Relaxed structures: P4/mmm FeNi(101) on Fm-3m TiN(100)

5 cells of FeNi(101) on 6 of TiN(100), with [1-2-1] along [01-3]; the film is strained by +1.6% and −2.2% in the plane and +0.3% along its normal. The learned potential PET-MAD placed the film on the substrate, for up to three pairs of terminations. DFT then relaxed up to 6 Å on each side of the interface, with the rest of the substrate held and the rest of the film rigid, and the same atoms of each slab alone.

The interface (30 Fe, 36 N, 30 Ni and 36 Ti atoms), relaxed in r2SCAN+rVV10:
132
Lattice="2.9929 5.9858 0 -5.9858 5.9858 0 0 0 38.4" pbc="T T F"
N -2.991 2.993 7.671
N 0.001 2.993 7.671
N -5.984 5.985 7.671
N -2.991 5.985 7.671
N 0.001 5.985 7.671
N -2.991 8.978 7.671
Ti -1.496 4.487 7.854
Ti 1.496 4.487 7.854
Ti -4.489 7.48 7.854
Ti -1.496 7.48 7.854
Ti 1.496 7.48 7.854
Ti -1.496 10.473 7.854
N -1.497 4.488 9.834
N 1.496 4.488 9.834
N -4.49 7.481 9.834
N -1.497 7.48 9.834
N 1.496 7.481 9.834
N -1.497 10.473 9.834
Ti -0.002 2.991 9.855
Ti -2.995 5.984 9.855
Ti -0.002 5.984 9.855
Ti 2.991 5.984 9.855
Ti -2.995 8.977 9.855
Ti -0.002 8.977 9.855
Ti -1.499 4.489 11.935
Ti 1.494 4.489 11.935
Ti -4.492 7.482 11.935
Ti -1.499 7.482 11.935
Ti 1.494 7.482 11.935
Ti -1.499 10.475 11.935
N 0 2.992 11.964
N -2.993 5.984 11.964
N 0 5.984 11.964
N 2.992 5.984 11.964
N -2.993 8.977 11.964
N 0 8.977 11.964
N 1.495 7.482 14.049
Ti -0.002 0.003 14.07
Ti -0.008 2.99 14.087
N -4.492 4.493 14.051
N -1.498 4.493 14.052
N 1.495 4.492 14.057
Ti -2.997 5.983 14.079
Ti 0.002 5.99 14.08
N -4.492 7.483 14.058
N -1.5 7.482 14.052
Ti -2.992 8.985 14.087
Ti -0.002 8.979 14.056
N -0.002 0.004 16.232
N -2.995 2.997 16.217
N -0.002 2.996 16.204
Ti -4.48 4.488 16.177
Ti -1.522 4.475 16.161
Ti 1.506 4.501 16.184
N -2.994 5.993 16.199
N -0.004 5.984 16.196
Ti -4.5 7.474 16.188
Ti -1.48 7.507 16.159
Ti 1.484 7.489 16.17
N -2.996 8.983 16.204
Ti -0.032 2.99 18.266
N -4.474 4.51 18.289
N -1.491 4.499 18.274
N 1.485 4.478 18.295
Ti -2.981 5.987 18.27
Ti -0.01 5.997 18.261
N -4.474 7.502 18.301
N -1.503 7.485 18.273
N 1.481 7.469 18.284
Ti -2.963 8.997 18.268
Ti -0.004 0.003 18.428
Ti -2.995 2.996 18.48
Fe 1.285 4.254 20.318
Ni -1.224 4.745 20.288
Ni -1.672 7.268 20.277
Fe -4.264 7.7 20.326
Ni -0.606 2.407 20.675
Fe -3.672 5.318 20.658
Fe 0.701 6.656 20.656
Ni -2.365 9.598 20.682
Ni -5.974 6.003 20.816
Fe -2.97 3.021 20.907
Ni 0.877 2.836 22.514
Ni 0.219 5.191 22.504
Fe -2.149 5.809 22.506
Fe -2.776 8.172 22.539
Fe -0.992 1.056 22.714
Fe -1.523 3.458 22.701
Ni -3.994 4.043 22.742
Ni -4.532 6.449 22.659
Ni -0.435 7.577 22.675
Fe -3.396 10.593 22.679
Fe 0.418 1.488 24.67
Ni -2.005 2.067 24.696
Fe -0.17 3.855 24.659
Ni -2.578 4.476 24.686
Fe -4.983 5.089 24.711
Ni 1.582 5.65 24.675
Fe -0.801 6.221 24.654
Ni -3.162 6.861 24.66
Fe -1.399 8.647 24.698
Ni -3.777 9.241 24.661
Ni -0.019 0.114 26.718
Ni -0.618 2.508 26.718
Fe -3.012 3.107 26.718
Fe 1.178 4.304 26.718
Ni -1.216 4.902 26.718
Fe -3.611 5.501 26.718
Fe 0.579 6.698 26.718
Ni -1.815 7.296 26.718
Fe -4.209 7.895 26.718
Ni -2.414 9.691 26.718
Fe -1.019 1.111 28.765
Ni 0.777 2.906 28.765
Fe -1.617 3.505 28.765
Ni -4.011 4.104 28.765
Ni 0.178 5.301 28.765
Fe -2.216 5.899 28.765
Ni -4.61 6.498 28.765
Ni -0.42 7.695 28.765
Fe -2.814 8.294 28.765
Fe -3.413 10.688 28.765
Fe 0.376 1.509 30.811
Ni -2.018 2.108 30.811
Fe -0.222 3.904 30.811
Ni -2.616 4.502 30.811
Fe -5.011 5.101 30.811
Ni 1.574 5.699 30.811
Fe -0.821 6.298 30.811
Ni -3.215 6.897 30.811
Fe -1.419 8.692 30.811
Ni -3.814 9.291 30.811

The strained slab of P4/mmm FeNi(101) alone (30 Fe and 30 Ni atoms), relaxed in r2SCAN+rVV10:
60
Lattice="2.9929 5.9858 0 -5.9858 5.9858 0 0 0 24" pbc="T T F"
Fe -3.39 3.417 6.881
Fe 0.8 4.614 6.881
Fe -3.988 5.812 6.881
Fe 0.202 7.009 6.881
Fe -4.587 8.206 6.881
Ni -0.376 0.43 6.95
Ni -0.975 2.824 6.95
Ni -1.573 5.218 6.95
Ni -2.172 7.613 6.95
Ni -2.77 10.007 6.95
Ni 0.507 3.272 8.921
Ni -4.281 4.47 8.921
Ni -0.091 5.667 8.921
Ni -4.88 6.864 8.921
Ni -0.69 8.061 8.921
Fe -1.296 1.466 8.955
Fe -1.894 3.86 8.955
Fe 2.296 5.057 8.955
Fe -2.493 6.254 8.955
Fe -3.091 8.649 8.955
Fe 0.08 1.899 10.988
Ni -2.321 2.492 10.987
Fe -0.519 4.293 10.988
Ni -2.92 4.887 10.987
Fe -5.307 5.491 10.988
Ni 1.27 6.084 10.987
Fe -1.117 6.688 10.988
Ni -3.518 7.281 10.987
Fe -1.716 9.082 10.988
Ni -4.117 9.675 10.987
Ni -0.362 0.517 13.023
Ni -0.961 2.911 13.023
Fe -3.355 3.51 13.023
Fe 0.835 4.707 13.023
Ni -1.559 5.305 13.023
Fe -3.953 5.904 13.023
Fe 0.237 7.101 13.023
Ni -2.158 7.7 13.023
Fe -4.552 8.298 13.023
Ni -2.756 10.094 13.023
Fe -1.361 1.514 15.07
Ni 0.435 3.31 15.07
Fe -1.96 3.908 15.07
Ni -4.354 4.507 15.07
Fe 2.23 5.105 15.07
Ni -0.164 5.704 15.07
Fe -2.558 6.303 15.07
Ni -4.953 6.901 15.07
Ni -0.763 8.098 15.07
Fe -3.157 8.697 15.07
Fe 0.034 1.912 17.116
Ni -2.361 2.511 17.116
Ni 1.83 3.708 17.116
Fe -0.565 4.307 17.116
Ni -2.959 4.905 17.116
Fe -5.353 5.504 17.116
Ni 1.231 6.103 17.116
Fe -1.163 6.701 17.116
Ni -3.558 7.3 17.116
Fe -1.762 9.095 17.116
